Relaxed surfaces of Hg2ZnTe3 (Cc)

Miller indices refer to the conventional cell with roughly a = 7.8 Å, b = 13.6 Å, c = 7.8 Å, beta = 109.2°. A slab's termination, or an adsorbate's site, needn't be the most stable one. Unless it was free, the lattice is the bulk crystal's, which may come from another functional.

A (010) slab (8 Hg, 12 Te and 4 Zn atoms), relaxed in r2SCAN with the first 8 atoms held:
24
Lattice="7.8385 0 0 -2.5885 7.4042 0 0 0 25.7726" pbc="T T F"
Hg 6.533 3.728 11.623
Te 1.389 4.599 11.552
Hg 3.908 0.025 11.758
Te 6.603 0.896 11.829
Hg 2.623 3.703 13.947
Te 5.257 4.761 13.944
Zn 7.824 0.007 14.007
Te 2.514 0.861 14.088
Te 6.617 1.033 6.922
Te 1.307 4.466 7.115
Hg 1.694 7.15 7.717
Zn -0.999 3.466 7.797
Hg 7.745 0.101 9.326
Zn 2.562 3.73 9.311
Te 5.098 4.617 9.327
Te 2.582 1.082 9.487
Te 6.398 0.908 16.07
Te 1.256 4.786 16.186
Zn 3.854 0.049 16.274
Hg 6.419 3.772 16.384
Hg 2.967 3.481 17.92
Hg -2.258 7.158 17.877
Te 2.81 0.795 18.567
Te 5.337 4.568 18.849

A (010) slab (8 Hg, 12 Te and 4 Zn atoms), relaxed in r2SCAN:
24
Lattice="7.8385 0 0 -2.5885 7.4042 0 0 0 25.8697" pbc="T T F"
Te 6.399 0.877 6.94
Te 1.356 4.761 7.026
Hg -1.008 3.493 7.822
Zn 1.616 7.217 7.844
Hg 7.75 0.067 9.251
Hg 2.504 3.798 9.394
Te 2.598 0.947 9.508
Te 5.201 4.672 9.754
Te 6.493 1.11 11.681
Te 1.169 4.596 11.846
Hg 3.877 0.034 11.947
Zn 6.467 3.756 11.93
Hg 7.796 0.034 13.922
Zn 2.547 3.756 13.939
Te 5.088 4.596 14.024
Te 2.573 1.11 14.189
Te 1.281 4.672 16.116
Te 6.517 0.947 16.362
Hg 6.423 3.798 16.476
Hg 3.831 0.067 16.619
Hg 2.912 3.493 18.048
Zn -2.303 7.217 18.026
Te 5.275 4.761 18.844
Te 2.48 0.877 18.929

A (33-1) slab (20 Hg, 30 Te and 10 Zn atoms), relaxed in r2SCAN with the first 12 atoms held:
60
Lattice="7.862 0 0 -0.0415 22.1981 0 0 0 23.5492" pbc="T T F"
Hg 4.901 0.041 11.717
Te 7.61 0.904 11.662
Te 2.392 4.604 11.68
Te 2.173 15.879 11.735
Zn 2.257 18.548 11.743
Te 4.765 19.407 11.749
Hg 7.548 3.74 11.766
Hg 2.325 7.44 11.78
Hg 4.998 11.14 11.784
Zn 7.584 14.849 11.788
Te 5.025 8.309 11.887
Te 7.64 12.18 11.861
Te 2.369 15.668 6.922
Te 5.026 19.394 6.939
Te 4.842 8.407 7.044
Te 7.43 11.846 6.986
Te 7.797 0.792 7.145
Te 2.548 4.738 7.182
Hg 0.171 3.471 7.819
Zn 5.188 10.858 7.828
Hg 0 14.478 7.75
Hg 2.61 18.297 7.782
Hg 5.242 22.022 7.82
Zn 2.685 7.236 7.875
Zn 0.999 0.073 9.44
Zn 3.569 3.781 9.412
Hg 6.099 7.432 9.357
Te 0.966 8.323 9.45
Hg 0.886 11.17 9.386
Hg 3.553 14.928 9.367
Hg 6.179 18.601 9.371
Te 3.471 1.103 9.492
Te 6.094 4.602 9.487
Te 3.611 12.057 9.469
Te 1.004 19.593 9.638
Te 6.272 15.744 9.651
Te 6.242 15.737 13.914
Te 1.03 19.437 13.916
Te 0.835 8.494 13.974
Te 3.435 12.066 13.994
Hg 0.963 0.068 14.14
Te 3.68 0.97 14.099
Te 6.276 4.797 14.075
Zn 6.235 7.476 14.135
Zn 0.926 11.174 14.093
Hg 3.485 14.935 14.125
Hg 6.166 18.583 14.135
Hg 3.579 3.819 14.182
Zn 7.852 3.518 15.672
Hg 2.587 7.182 15.694
Hg 5.28 10.853 15.668
Hg 0.124 14.588 15.746
Zn 5.326 22.064 15.698
Hg 2.781 18.37 15.8
Te 7.549 1.055 16.439
Te 5.078 8.175 16.39
Te 7.741 11.897 16.396
Te 2.205 4.552 16.522
Te 5.147 19.623 16.544
Te 2.486 15.742 16.635

A (101) slab (20 Hg, 30 Te and 10 Zn atoms), relaxed in r2SCAN with the first 12 atoms held:
60
Lattice="12.7884 0 0 0 13.628 0 0 0 23.5655" pbc="T T F"
Te 4.744 1.009 11.668
Te 11.138 5.805 11.668
Hg 6.364 3.339 11.794
Hg 12.758 3.475 11.794
Zn 12.766 7.904 11.776
Hg 6.385 7.964 11.779
Te 11.256 10.083 11.795
Te 4.861 10.359 11.795
Zn 6.372 12.538 11.776
Hg 12.779 12.478 11.779
Te 11.12 1.153 11.897
Te 4.726 5.661 11.897
Te 11.126 0.987 7.005
Te 4.732 5.827 7.005
Te 4.756 10.025 7.003
Te 11.15 10.417 7.003
Te 4.529 1.148 7.154
Te 10.923 5.666 7.154
Hg 5.933 3.449 7.813
Hg 12.327 3.365 7.813
Zn 6.007 7.916 7.844
Hg 12.264 8.006 7.808
Hg 5.87 12.436 7.808
Zn 12.402 12.526 7.844
Zn 3.21 1.107 9.433
Hg 9.692 1.123 9.411
Hg 3.297 5.691 9.411
Zn 9.605 5.707 9.433
Hg 3.281 10.209 9.398
Hg 9.675 10.233 9.398
Te 1.715 3.305 9.543
Te 8.109 3.509 9.543
Te 8.026 7.866 9.455
Te 1.632 12.576 9.455
Te 1.558 7.95 9.654
Te 7.952 12.492 9.654
Te 1.591 7.84 13.892
Te 7.986 12.602 13.892
Te 8.105 3.293 14.048
Te 1.711 3.521 14.048
Zn 9.598 1.089 14.108
Zn 3.204 5.725 14.108
Te 7.991 7.966 14.127
Te 1.597 12.476 14.127
Hg 3.316 1.153 14.166
Hg 9.71 5.661 14.166
Hg 3.263 10.144 14.189
Hg 9.657 10.298 14.189
Zn 5.935 7.952 15.673
Zn 12.329 12.49 15.673
Hg 12.313 3.353 15.769
Hg 5.919 3.461 15.769
Hg 12.347 7.985 15.798
Hg 5.953 12.457 15.798
Te 10.99 0.978 16.339
Te 4.595 5.836 16.339
Te 4.659 1.14 16.637
Te 11.053 5.673 16.637
Te 4.756 10.071 16.575
Te 11.15 10.371 16.575

A (22-1) slab (16 Hg, 24 Te and 8 Zn atoms), relaxed in r2SCAN with the first 18 atoms held:
48
Lattice="7.862 0 0 -1.3319 14.9785 0 0 0 27.2328" pbc="T T F"
Zn 1.053 1.501 11.216
Te -0.222 13.852 11.692
Hg 4.998 12.813 11.774
Hg 2.325 9.155 12.33
Te 5.025 10.03 12.304
Te 2.392 6.336 12.659
Hg -0.314 5.495 12.875
Te 7.61 2.676 13.201
Hg 4.901 1.831 13.386
Te 3.474 14.016 13.846
Zn 0.967 13.166 13.97
Te 0.882 10.526 14.366
Zn 6.293 9.516 14.574
Hg 3.707 5.849 15.132
Te 6.35 6.888 15.05
Hg 1.035 2.191 15.688
Te 3.735 3.066 15.662
Te -0.231 14.35 16.017
Te -0.647 13.092 6.848
Te 4.785 9.385 7.551
Zn 5.22 11.934 7.854
Te 2.521 5.818 8.251
Zn 2.637 8.387 8.589
Te 0.07 1.889 8.78
Hg 0.162 4.631 9.113
Hg 0.674 12.743 9.148
Te 3.529 13.291 9.373
Hg 5.457 1.031 9.541
Hg 6.217 8.865 9.883
Te 0.995 9.843 9.934
Zn 3.597 5.179 10.547
Te 6.096 6.07 10.537
Te 3.539 2.528 11.02
Hg 4.825 13.682 16.31
Te 4.955 10.754 16.53
Hg 2.192 10.012 16.831
Te 2.146 7.098 17.183
Zn -0.403 6.293 17.372
Te 7.215 3.58 17.563
Zn 4.75 2.337 18.009
Hg 1.449 13.516 18.069
Hg 6.672 9.895 18.494
Te 3.827 14.835 18.663
Hg 4.059 6.286 18.984
Hg 1.455 3.5 19.162
Te 1.204 11.042 19.279
Te 6.516 7.312 19.606
Te 3.869 3.666 20.182
